Relaxed point defects in Ru4SeS7 (R-3)

Each is one defect in a periodic cell, named by the atoms that it adds and removes. Nearby atoms may have rearranged, and its site needn't be the most stable one. Unless it was free, the lattice is the bulk crystal's, which may come from another functional.

Se in place of one Ru atom (Ru31S56Se9, charge +5, atomic moments summing to 0.9 μB), loosely relaxed in r2SCAN:
96
Lattice="0 9.3018 6.5149 8.0556 -4.6509 6.5149 8.0556 4.6509 -6.5149" pbc="T T T"
Se 8.057 4.648 -5.351
Ru 6.006 3.468 -4.853
Ru 10.105 3.463 -4.851
S 9.095 2.671 -2.993
S 5.834 4.739 -2.994
S 9.24 6.519 -2.986
S 4.017 2.301 -2.176
S 12.113 2.321 -2.175
S 8.047 9.323 -2.177
Ru 2.05 1.179 -1.65
Ru 6.014 1.18 -1.653
Ru 14.068 1.179 -1.65
Ru 4.041 4.597 -1.655
Se 8.062 4.642 -1.652
Ru 6.073 8.154 -1.652
Ru 10.023 8.16 -1.653
Ru 8.054 11.588 -1.652
Ru 10.117 1.188 -1.65
Ru 12.077 4.615 -1.647
S 6.854 2.797 -0.272
S 10.274 4.529 -0.265
S 7.049 6.635 -0.263
S 12.972 0.516 0.345
S 2.016 2.459 0.345
S 9.18 10.973 0.345
S 4.898 0.491 0.374
S 10.08 2.443 0.369
S 5.137 3.992 0.371
S 13.241 3.992 0.372
S 8.955 7.501 0.364
S 6.033 9.471 0.374
Se 8.062 -0.02 1.18
Se 4.012 6.976 1.178
Se 12.097 6.985 1.179
Ru 4.026 2.323 1.63
Ru 12.086 2.32 1.631
Ru 8.054 2.365 1.635
Ru 6.087 5.793 1.627
Ru 10.034 5.78 1.625
Ru 8.06 9.302 1.631
Ru 0.002 2.364 1.654
S 8.058 4.648 2.174
S 2.937 0.634 2.872
S 10.941 0.629 2.874
S 6.053 2.21 2.898
S 14.103 2.224 2.877
S 11.174 4.128 2.896
S 3.133 4.157 2.872
S 6.949 7.605 2.899
S 10.097 9.154 2.872
S 7.134 11.096 2.878
S 8.97 -1.817 3.627
S 6.045 0.115 3.62
S 9.154 1.681 3.641
S 4.938 5.178 3.639
S 12.987 5.18 3.617
S 2.002 7.093 3.625
S 10.072 7.083 3.642
S 5.132 8.65 3.624
S 13.197 8.672 3.625
S 8.057 4.649 4.346
Ru 8.055 -0.003 4.883
Ru 6.084 3.516 4.856
Ru 10.023 3.505 4.854
Ru 8.068 6.924 4.857
Ru 4.03 6.974 4.884
Ru 12.086 6.97 4.882
Se 4.04 2.346 5.339
Se 12.061 2.323 5.338
Se 8.069 9.279 5.34
S 6.94 -1.673 6.131
S 7.167 1.814 6.149
S 14.095 6.841 6.128
S 3.143 8.779 6.134
S 10.058 -0.14 6.156
S 2.915 5.317 6.154
S 10.959 5.294 6.151
S 6.048 6.834 6.15
S 11.208 8.765 6.158
S 8.936 2.845 6.878
S 6.052 4.794 6.878
S 9.18 6.313 6.88
Ru 8.058 4.649 8.144
Ru 6.081 1.141 8.16
Ru 10.029 1.137 8.162
Ru 4.029 4.692 8.162
Ru 12.087 4.691 8.162
Ru 6.006 8.116 8.161
Ru 10.111 8.112 8.163
S 8.052 0.013 8.676
S 4.046 6.969 8.679
S 12.072 6.964 8.677
S 6.949 2.959 9.395
S 10.077 4.529 9.397
S 7.149 6.455 9.397
Se 8.059 4.649 11.838

S in place of one Ru atom (Ru31S57Se8, charge +4, atomic moments summing to 1.8 μB), loosely relaxed in r2SCAN:
96
Lattice="0 9.3018 6.5149 8.0556 -4.6509 6.5149 8.0556 4.6509 -6.5149" pbc="T T T"
Se 8.057 4.654 -5.339
Ru 6.009 3.468 -4.847
Ru 10.1 3.464 -4.84
S 9.087 2.682 -2.982
S 5.858 4.741 -2.977
S 9.223 6.483 -2.956
S 4.021 2.304 -2.173
S 12.108 2.32 -2.171
S 8.055 9.322 -2.177
Ru 10.111 1.191 -1.65
Ru 4.043 4.599 -1.655
S 8.058 4.632 -1.655
Ru 6.081 8.149 -1.653
Ru 10.029 8.166 -1.654
Ru 8.053 11.589 -1.651
Ru 2.051 1.179 -1.65
Ru 12.072 4.612 -1.648
S 6.87 2.837 -0.302
S 10.247 4.525 -0.282
S 7.057 6.621 -0.272
S 12.975 0.515 0.347
S 2.015 2.461 0.349
S 9.179 10.977 0.349
S 4.903 0.491 0.374
S 10.069 2.45 0.368
S 5.15 3.991 0.362
S 13.238 3.995 0.369
S 8.955 7.494 0.354
S 6.031 9.468 0.374
Se 8.058 -0.017 1.18
Se 4.015 6.975 1.175
Se 12.094 6.983 1.176
Ru 4.028 2.324 1.623
Ru 12.087 2.32 1.623
Ru 8.047 2.359 1.638
Ru 6.092 5.795 1.621
Ru 10.032 5.776 1.623
Ru 8.059 9.303 1.627
Ru 0.004 2.369 1.654
S 8.057 4.639 2.164
S 2.928 0.643 2.879
S 10.948 0.632 2.876
S 6.05 2.209 2.894
S 14.108 2.219 2.877
S 11.174 4.124 2.894
S 3.131 4.152 2.872
S 6.952 7.605 2.895
S 10.093 9.155 2.873
S 7.129 11.098 2.891
S 8.97 -1.815 3.627
S 6.043 0.113 3.624
S 9.158 1.689 3.633
S 4.939 5.177 3.637
S 12.989 5.179 3.62
S 2.003 7.093 3.627
S 10.07 7.08 3.638
S 5.134 8.655 3.621
S 13.198 8.671 3.625
S 8.059 4.646 4.343
Ru 6.011 -3.471 4.863
Ru 8.056 -0.002 4.883
Ru 6.085 3.516 4.855
Ru 10.027 3.507 4.857
Ru 8.066 6.921 4.856
Ru 4.031 6.975 4.884
Ru 12.086 6.972 4.882
Ru 6.01 10.473 4.865
Se 4.038 2.343 5.336
Se 12.067 2.325 5.335
Se 8.064 9.279 5.34
S 6.939 -1.675 6.137
S 7.167 1.813 6.149
S 10.96 5.296 6.149
S 14.095 6.841 6.133
S 3.143 8.78 6.137
S 10.059 -0.137 6.154
S 2.913 5.315 6.156
S 6.047 6.836 6.15
S 11.206 8.766 6.158
S 8.939 2.842 6.876
S 6.048 4.793 6.877
S 9.182 6.318 6.878
Ru 8.058 4.649 8.135
Ru 6.081 1.142 8.163
Ru 10.032 1.138 8.163
Ru 4.026 4.693 8.165
Ru 12.084 4.689 8.161
Ru 6.006 8.112 8.166
Ru 10.111 8.116 8.164
S 8.055 0.012 8.677
S 4.043 6.971 8.682
S 12.073 6.964 8.68
S 6.951 2.961 9.394
S 10.075 4.531 9.396
S 7.152 6.452 9.397
Se 8.059 4.65 11.846

S in place of one Ru atom (Ru31S57Se8, charge +3, atomic moments summing to 0.9 μB), loosely relaxed in r2SCAN:
96
Lattice="0 9.3018 6.5149 8.0556 -4.6509 6.5149 8.0556 4.6509 -6.5149" pbc="T T T"
Se 8.057 4.648 -5.34
S 9.06 2.722 -2.959
S 5.885 4.743 -2.965
S 9.227 6.491 -2.966
S 4.021 2.31 -2.173
S 12.102 2.321 -2.173
S 8.052 9.317 -2.175
Ru 10.111 1.187 -1.652
Ru 4.036 4.602 -1.656
Ru 6.079 8.154 -1.65
Ru 10.031 8.161 -1.658
Ru 8.057 11.586 -1.653
Ru 6.009 1.178 -1.645
Ru 12.082 4.613 -1.648
S 8.061 4.651 -1.642
S 6.866 2.832 -0.292
S 10.221 4.526 -0.294
S 7.087 6.58 -0.299
S 2.018 2.458 0.35
S 4.9 0.495 0.371
S 12.971 0.517 0.351
S 10.074 2.452 0.36
S 5.147 3.996 0.36
S 13.23 3.99 0.368
S 8.949 7.497 0.358
S 6.039 9.46 0.369
S 9.179 10.971 0.353
Se 8.057 -0.017 1.179
Se 4.021 6.977 1.177
Se 12.094 6.978 1.177
Ru 4.027 2.322 1.63
Ru 12.085 2.322 1.632
Ru 8.048 2.362 1.634
Ru 6.086 5.794 1.631
Ru 10.037 5.78 1.632
Ru 8.058 9.301 1.632
Ru 14.057 -1.18 1.654
Ru 0.007 2.367 1.652
Ru 10.105 12.763 1.657
S 8.057 4.647 2.164
S 2.927 0.626 2.884
S 10.952 0.63 2.876
S 6.053 2.211 2.893
S 14.108 2.214 2.884
S 11.17 4.13 2.893
S 3.133 4.152 2.874
S 6.95 7.601 2.891
S 10.09 9.162 2.875
S 7.14 11.105 2.888
S 8.972 -1.815 3.625
S 6.043 0.112 3.623
S 9.158 1.691 3.633
S 4.946 5.173 3.633
S 12.991 5.174 3.624
S 2.004 7.09 3.625
S 10.066 7.081 3.633
S 5.136 8.659 3.623
S 13.195 8.671 3.625
S 8.059 4.649 4.344
Ru 8.057 -0.002 4.882
Ru 6.084 3.513 4.86
Ru 10.027 3.503 4.862
Ru 8.065 6.928 4.862
Ru 4.031 6.975 4.881
Ru 12.085 6.972 4.882
Ru 2.051 10.481 4.861
Ru 14.063 10.48 4.862
Se 4.039 2.338 5.336
Se 12.071 2.326 5.337
Se 8.064 9.286 5.339
S 6.938 -1.677 6.135
S 10.961 5.296 6.149
S 6.045 6.835 6.149
S 14.097 6.841 6.136
S 3.14 8.78 6.138
S 10.06 -0.139 6.153
S 7.168 1.81 6.15
S 2.913 5.312 6.152
S 11.204 8.771 6.153
S 8.939 2.843 6.879
S 6.048 4.79 6.879
S 9.18 6.315 6.88
Ru 8.056 4.648 8.146
Ru 6.082 1.135 8.162
Ru 10.037 1.138 8.16
Ru 4.026 4.689 8.161
Ru 12.089 4.694 8.161
Ru 6.002 8.114 8.163
Ru 10.108 8.118 8.16
S 8.056 0.011 8.676
S 4.038 6.969 8.678
S 12.074 6.969 8.678
S 6.948 2.954 9.395
S 10.081 4.532 9.394
S 7.147 6.456 9.397
Se 8.057 4.65 11.845

S in place of one Ru atom (Ru31S57Se8, charge +5, atomic moments summing to 0.9 μB), loosely relaxed in r2SCAN:
96
Lattice="0 9.3018 6.5149 8.0556 -4.6509 6.5149 8.0556 4.6509 -6.5149" pbc="T T T"
Se 8.056 4.649 -5.342
Ru 6.008 3.469 -4.844
Ru 10.104 3.467 -4.844
Ru 8.056 7.014 -4.848
S 9.092 2.687 -2.982
S 5.846 4.736 -2.98
S 9.232 6.509 -2.973
S 4.019 2.299 -2.174
S 12.111 2.325 -2.172
S 8.046 9.322 -2.175
Ru 6.018 1.182 -1.653
Ru 4.04 4.592 -1.655
S 8.067 4.641 -1.664
Ru 6.075 8.148 -1.652
Ru 10.018 8.155 -1.651
Ru 8.052 11.589 -1.65
Ru 2.05 1.178 -1.649
Ru 10.114 1.195 -1.65
Ru 12.075 4.619 -1.647
S 6.865 2.806 -0.286
S 10.26 4.536 -0.28
S 7.054 6.618 -0.276
S 12.975 0.516 0.345
S 2.014 2.456 0.347
S 9.18 10.975 0.347
S 4.9 0.489 0.375
S 10.076 2.453 0.365
S 5.147 3.99 0.365
S 13.241 3.994 0.374
S 8.948 7.497 0.363
S 6.031 9.468 0.376
Se 8.061 -0.021 1.177
Se 4.012 6.976 1.175
Se 12.095 6.985 1.177
Ru 4.026 2.323 1.625
Ru 12.085 2.32 1.624
Ru 8.053 2.366 1.627
Ru 6.088 5.792 1.621
Ru 10.032 5.778 1.618
Ru 8.059 9.304 1.629
S 8.057 4.647 2.167
S 2.933 0.637 2.876
S 10.944 0.631 2.871
S 6.051 2.212 2.897
S 14.101 2.216 2.88
S 11.173 4.125 2.895
S 3.133 4.154 2.871
S 6.952 7.605 2.898
S 10.094 9.155 2.872
S 7.139 11.1 2.882
S 8.97 -1.817 3.627
S 6.047 0.117 3.62
S 9.154 1.679 3.639
S 4.938 5.178 3.638
S 12.986 5.18 3.619
S 2.001 7.093 3.626
S 10.074 7.083 3.642
S 5.134 8.648 3.623
S 13.198 8.674 3.626
S 8.059 4.649 4.341
Ru 6.012 -3.467 4.864
Ru 8.056 -0.002 4.883
Ru 6.086 3.518 4.855
Ru 10.023 3.502 4.854
Ru 8.068 6.923 4.856
Ru 4.031 6.973 4.883
Ru 12.087 6.971 4.884
Se 4.039 2.348 5.338
Se 12.064 2.32 5.336
Se 8.071 9.28 5.338
S 6.942 -1.672 6.134
S 7.166 1.814 6.15
S 14.094 6.84 6.132
S 3.144 8.778 6.134
S 10.055 -0.142 6.159
S 2.914 5.318 6.154
S 10.96 5.292 6.15
S 6.048 6.835 6.15
S 11.208 8.766 6.158
S 8.936 2.842 6.878
S 6.049 4.794 6.877
S 9.182 6.313 6.879
Ru 8.057 4.649 8.136
Ru 6.08 1.143 8.163
Ru 10.032 1.136 8.164
Ru 4.027 4.693 8.163
Ru 12.085 4.69 8.164
Ru 6.007 8.114 8.164
Ru 10.111 8.114 8.163
S 8.052 0.015 8.68
S 4.045 6.97 8.683
S 12.071 6.964 8.68
S 6.949 2.962 9.395
S 10.073 4.529 9.398
S 7.152 6.453 9.397
Se 8.057 4.649 11.845

One Ru vacancy (Ru63S112Se16, charge -2), relaxed in r2SCAN:
191
Lattice="-8.0556 4.6509 13.0298 -8.0556 -4.6509 -13.0298 0 -9.3018 13.0298" pbc="T T T"
Se -8.042 -4.547 -11.801
Ru -8.035 -4.66 -8.119
S -9.181 -6.326 -6.879
S -6.041 -4.792 -6.871
S -8.939 -2.843 -6.877
Se -8.056 -9.3 -5.334
Se -12.085 -2.325 -5.329
Se -4.025 -2.324 -5.33
Ru -8.057 -6.932 -4.862
Ru -10.029 -3.508 -4.86
Ru -6.075 -3.513 -4.86
S -8.054 -4.65 -4.347
S -10.062 -7.083 -3.631
S -4.943 -5.169 -3.626
S -9.16 -1.696 -3.63
S -6.946 -7.602 -2.879
S -11.166 -4.129 -2.88
S -6.049 -2.216 -2.881
S -8.054 -4.651 -2.161
Ru -8.072 -9.295 -1.647
Ru -10.034 -5.787 -1.646
Ru -6.076 -5.792 -1.647
Ru -8.052 -2.367 -1.647
Ru -12.083 -2.32 -1.627
Ru -4.027 -2.324 -1.627
S -9.2 -10.96 -0.402
S -6.049 -9.482 -0.356
S -8.947 -7.494 -0.36
S -13.209 -3.994 -0.36
S -5.148 -3.999 -0.361
S -10.073 -2.455 -0.363
S -2.009 -2.445 -0.357
S -12.978 -0.506 -0.364
S -4.914 -0.512 -0.362
S -7.162 -6.466 0.369
S -10.068 -4.517 0.368
S -6.932 -2.975 0.368
Se -12.082 -6.979 1.183
Se -4.03 -6.98 1.185
Se -8.057 0.003 1.182
Ru -8.057 -4.649 1.631
Ru -14.073 -1.182 1.647
Ru -2.039 -1.18 1.638
Ru -6.08 -8.158 1.666
Ru -10.027 -8.149 1.66
Ru -12.086 -4.606 1.652
Ru -4.028 -4.605 1.651
Ru -10.106 -1.183 1.652
Ru -6.006 -1.181 1.653
S -8.068 -9.319 2.177
S -12.088 -2.318 2.165
S -4.021 -2.316 2.162
S -10.083 -11.769 2.914
S -4.954 -9.827 2.881
S -9.166 -6.35 2.884
S -14.087 -4.755 2.884
S -6.031 -4.759 2.885
S -8.975 -2.842 2.885
S -0.919 -2.828 2.883
S -13.225 0.648 2.911
S -5.138 0.63 2.89
S -11.163 -8.792 3.634
S -6.055 -6.871 3.63
S -10.975 -5.278 3.632
S -2.92 -5.275 3.63
S -15.194 -1.802 3.63
S -7.138 -1.805 3.633
S -10.081 0.111 3.634
S -2.027 0.157 3.63
S -6.917 -12.297 3.658
S -8.06 -9.313 4.3
S -12.081 -2.323 4.35
S -4.028 -2.319 4.348
Ru -10.046 -10.451 4.878
Ru -6.062 -10.453 4.872
Ru -12.084 -6.977 4.887
Ru -8.056 -7.017 4.868
Ru -4.027 -6.973 4.886
Ru -14.059 -3.466 4.864
Ru -10.106 -3.466 4.868
Ru -6.006 -3.463 4.865
Ru -2.055 -3.464 4.866
Ru -12.069 -0.05 4.878
Ru -8.057 0 4.89
Ru -4.038 -0.047 4.88
Se -8.054 -4.653 5.333
S -13.204 -8.652 6.15
S -5.15 -8.651 6.144
S -10.069 -7.11 6.149
S -2.018 -7.106 6.149
S -12.974 -5.166 6.149
S -4.92 -5.165 6.148
S -9.175 -1.675 6.154
S -6.047 -0.13 6.153
S -8.947 1.81 6.154
S -7.16 -11.107 6.879
S -10.063 -9.169 6.879
S -6.935 -7.627 6.875
S -11.191 -4.133 6.881
S -3.139 -4.13 6.88
S -14.092 -2.193 6.886
S -6.041 -2.191 6.883
S -10.96 -0.648 6.885
S -2.909 -0.65 6.883
Se -8.056 -4.646 7.695
Ru -8.054 -9.299 8.145
Ru -12.079 -2.326 8.148
Ru -4.032 -2.321 8.145
Ru -12.084 -9.258 8.164
Ru -4.03 -9.256 8.165
Ru -14.059 -5.832 8.162
Ru -10.103 -5.832 8.161
Ru -6.006 -5.829 8.162
Ru -2.053 -5.832 8.161
Ru -8.056 -2.279 8.168
Ru -10.028 1.144 8.171
Ru -6.081 1.14 8.172
S -12.079 -6.975 8.676
S -4.032 -6.973 8.676
S -8.055 0.003 8.686
S -14.092 -9.41 9.398
S -6.031 -9.409 9.398
S -8.972 -7.492 9.397
S -0.922 -7.495 9.4
S -13.188 -4.021 9.4
S -5.135 -4.022 9.399
S -10.058 -2.431 9.401
S -4.947 -0.515 9.403
S -9.161 2.961 9.41
S -10.977 -9.927 10.147
S -15.197 -6.455 10.144
S -7.137 -6.455 10.145
S -10.077 -4.541 10.148
S -2.025 -4.531 10.141
S -6.95 -2.948 10.148
S -6.054 2.443 10.15
S -2.921 -9.929 10.151
S -11.163 0.522 10.152
S -12.078 -6.974 10.851
S -4.031 -6.97 10.859
S -8.057 0.013 10.872
Ru -14.041 -8.106 11.363
Ru -10.104 -8.117 11.377
Ru -6.007 -8.113 11.377
Ru -2.069 -8.106 11.367
Ru -12.073 -4.69 11.37
Ru -4.036 -4.685 11.373
Ru -8.054 -4.646 11.4
Ru -10.031 -1.135 11.383
Ru -6.081 -1.137 11.383
Ru -8.053 2.294 11.39
Se -8.054 -9.3 11.851
Se -12.082 -2.328 11.854
Se -4.03 -2.322 11.853
S -9.173 -6.323 12.664
S -6.041 -4.783 12.665
S -8.945 -2.838 12.667
S -11.192 -8.78 13.399
S -3.13 -8.777 13.399
S -14.06 -6.847 13.357
S -6.036 -6.843 13.393
S -10.96 -5.301 13.393
S -2.868 -5.322 13.381
S -7.163 -1.805 13.398
S -10.066 0.139 13.397
S -6.935 1.693 13.404
Ru -12.066 -6.96 14.649
Ru -4.044 -6.993 14.675
Ru -8.057 -6.931 14.681
Ru -10.028 -3.506 14.68
Ru -6.079 -3.51 14.681
Ru -8.055 0.005 14.662
S -8.054 -4.651 15.196
S -10.062 -7.081 15.919
S -4.945 -5.174 15.913
S -9.162 -1.694 15.913
S -6.953 -7.604 16.665
S -11.168 -4.134 16.661
S -6.05 -2.216 16.661
S -8.056 -4.649 17.381
Ru -10.03 -5.789 17.9
Ru -6.082 -5.793 17.9
Ru -8.055 -2.366 17.895
Se -12.079 -6.979 18.371
Se -4.031 -6.978 18.375
Se -8.056 0.004 18.364
S -7.166 -6.459 19.914
S -10.069 -4.515 19.912
S -6.935 -2.975 19.911
Ru -8.058 -4.65 21.174
Se -8.051 -4.624 24.942
